Relaxed surfaces of Hf2Os3Al (R-3m)

Miller indices refer to the conventional cell with roughly a = 5.3 Å, c = 12.2 Å. A slab's termination, or an adsorbate's site, needn't be the most stable one. Unless it was free, the lattice is the bulk crystal's, which may come from another functional.

A (11-20) slab (4 Al, 8 Hf and 12 Os atoms, net moment 1.2 μB), relaxed in r2SCAN:
24
Lattice="5.1079 0 0 -0.339 7.3347 0 0 0 25.5493" pbc="T T F"
Os 3.59 5.077 7.827
Al 5.091 0.053 8.683
Hf 1.063 4.636 8.813
Hf 3.669 2.731 8.901
Os 2.511 0.035 9.169
Os 1.139 1.987 9.872
Os 3.671 5.537 10.194
Al 2.406 3.687 11.448
Hf 3.796 0.949 11.486
Os -0.135 3.693 11.499
Hf 0.981 6.44 11.458
Os 1.162 1.833 12.665
Os 3.547 5.501 12.884
Os 2.588 0.026 14.05
Al 0.022 0.019 14.102
Hf 3.705 2.772 14.091
Hf 1.073 4.616 14.063
Os 1.287 1.87 15.355
Os 3.523 5.654 15.677
Os 4.895 3.703 16.38
Hf 0.945 6.399 16.648
Hf 3.787 0.969 16.737
Al 2.367 3.72 16.867
Os 1.205 1.41 17.722

A (11-20) slab with S added as an adsorbate (8 Al, 16 Hf, 24 Os and 1 S atoms, net moment 0.8 μB), relaxed in r2SCAN with the first 26 atoms held:
49
Lattice="4.7688 7.3347 0 -5.4469 7.3347 0 0 0 25.5493" pbc="T T F"
Os -1.518 5.077 6.577
Os -1.857 12.412 6.577
Al -0.017 0.053 7.433
Al -0.356 7.387 7.433
Hf 1.063 4.636 7.563
Hf 0.724 11.971 7.563
Hf -1.439 2.731 7.651
Hf -1.779 10.066 7.651
Os -2.936 7.37 7.919
Os 2.172 7.37 7.919
Os 1.139 1.987 8.622
Os 0.8 9.322 8.622
Os -1.436 5.537 8.944
Os -1.775 12.871 8.944
Al -2.701 3.687 10.198
Os -0.135 3.693 10.249
Hf -4.127 6.44 10.208
Hf 0.981 6.44 10.208
Hf -1.651 8.283 10.236
Hf 3.457 8.283 10.236
Al -3.04 11.021 10.198
Os -0.474 11.028 10.249
Os 1.162 1.833 11.415
Os 0.823 9.168 11.415
Os -1.561 5.501 11.634
Os 3.547 5.501 11.634
Hf 1.07 4.619 12.829
Al -5.424 7.352 12.844
Os -2.87 7.353 12.791
Os 2.236 7.381 12.796
Hf 0.747 11.93 12.827
Hf -1.383 2.763 12.862
Al -0.333 7.367 12.864
Hf -1.744 10.12 12.854
Os -4.168 9.202 14.11
Os 0.973 9.188 14.11
Os -1.57 5.649 14.417
Os 3.497 5.685 14.39
Os -0.203 3.733 15.157
Os -0.595 11.077 15.18
Hf -4.157 6.396 15.383
Hf 0.952 6.419 15.504
Hf -1.695 8.325 15.455
Al -2.744 3.736 15.582
Al 2.345 3.757 15.606
Hf 3.476 8.275 15.586
Os -4.268 8.764 16.484
Os 0.605 9.012 16.474
S 2.04 7.486 17.562

A (11-20) slab with S added as an adsorbate (8 Al, 16 Hf, 24 Os and 1 S atoms, net moment 0.7 μB), relaxed in r2SCAN with the first 26 atoms held:
49
Lattice="4.7688 7.3347 0 -5.4469 7.3347 0 0 0 25.5493" pbc="T T F"
Os -1.518 5.077 6.577
Os -1.857 12.412 6.577
Al -0.017 0.053 7.433
Al -0.356 7.387 7.433
Hf 1.063 4.636 7.563
Hf 0.724 11.971 7.563
Hf -1.439 2.731 7.651
Hf -1.779 10.066 7.651
Os -2.936 7.37 7.919
Os 2.172 7.37 7.919
Os 1.139 1.987 8.622
Os 0.8 9.322 8.622
Os -1.436 5.537 8.944
Os -1.775 12.871 8.944
Al -2.701 3.687 10.198
Os -0.135 3.693 10.249
Hf -4.127 6.44 10.208
Hf 0.981 6.44 10.208
Hf -1.651 8.283 10.236
Hf 3.457 8.283 10.236
Al -3.04 11.021 10.198
Os -0.474 11.028 10.249
Os 1.162 1.833 11.415
Os 0.823 9.168 11.415
Os -1.561 5.501 11.634
Os 3.547 5.501 11.634
Hf 1.075 4.6 12.823
Os -2.862 7.353 12.838
Al -0.33 7.356 12.849
Os 2.238 7.369 12.811
Hf -1.735 10.113 12.811
Hf 0.758 11.949 12.81
Hf -1.389 2.767 12.874
Al -5.425 7.352 12.853
Os -4.153 9.189 14.103
Os 0.964 9.203 14.106
Os 3.533 5.661 14.392
Os -1.573 5.652 14.45
Os -0.492 11.079 15.052
Os -0.174 3.689 15.161
Hf -4.182 6.408 15.436
Hf 0.914 6.418 15.382
Hf -1.674 8.388 15.481
Al -2.707 3.723 15.649
Hf 3.416 8.268 15.588
Al 2.443 3.794 15.686
Os 0.88 8.762 16.484
Os -4.148 9.036 16.53
S -5.324 7.366 17.549

A (11-20) slab (8 Al, 16 Hf and 24 Os atoms, net moment 2.5 μB), relaxed in r2SCAN with the first 26 atoms held:
48
Lattice="4.7688 7.3347 0 -5.4469 7.3347 0 0 0 25.5493" pbc="T T F"
Os -1.518 5.077 6.577
Os -1.857 12.412 6.577
Al -0.017 0.053 7.433
Al -0.356 7.387 7.433
Hf 1.063 4.636 7.563
Hf 0.724 11.971 7.563
Hf -1.439 2.731 7.651
Hf -1.779 10.066 7.651
Os -2.936 7.37 7.919
Os 2.172 7.37 7.919
Os 1.139 1.987 8.622
Os 0.8 9.322 8.622
Os -1.436 5.537 8.944
Os -1.775 12.871 8.944
Al -2.701 3.687 10.198
Os -0.135 3.693 10.249
Hf -4.127 6.44 10.208
Hf 0.981 6.44 10.208
Hf -1.651 8.283 10.236
Hf 3.457 8.283 10.236
Al -3.04 11.021 10.198
Os -0.474 11.028 10.249
Os 1.162 1.833 11.415
Os 0.823 9.168 11.415
Os -1.561 5.501 11.634
Os 3.547 5.501 11.634
Hf -1.404 2.771 12.84
Hf 1.073 4.613 12.813
Os -2.86 7.364 12.8
Os 2.248 7.364 12.8
Hf -1.743 10.106 12.839
Hf 0.734 11.948 12.813
Al -5.426 7.357 12.851
Al -0.318 7.357 12.85
Os -4.162 9.205 14.111
Os 0.946 9.205 14.111
Os -1.588 5.653 14.423
Os 3.52 5.653 14.423
Os -0.215 3.708 15.126
Os -0.554 11.044 15.125
Hf -4.157 6.394 15.398
Hf 0.95 6.394 15.399
Hf -1.656 8.301 15.488
Hf 3.451 8.301 15.488
Al -2.741 3.719 15.62
Al 2.367 3.72 15.621
Os -4.222 8.738 16.473
Os 0.886 8.736 16.473
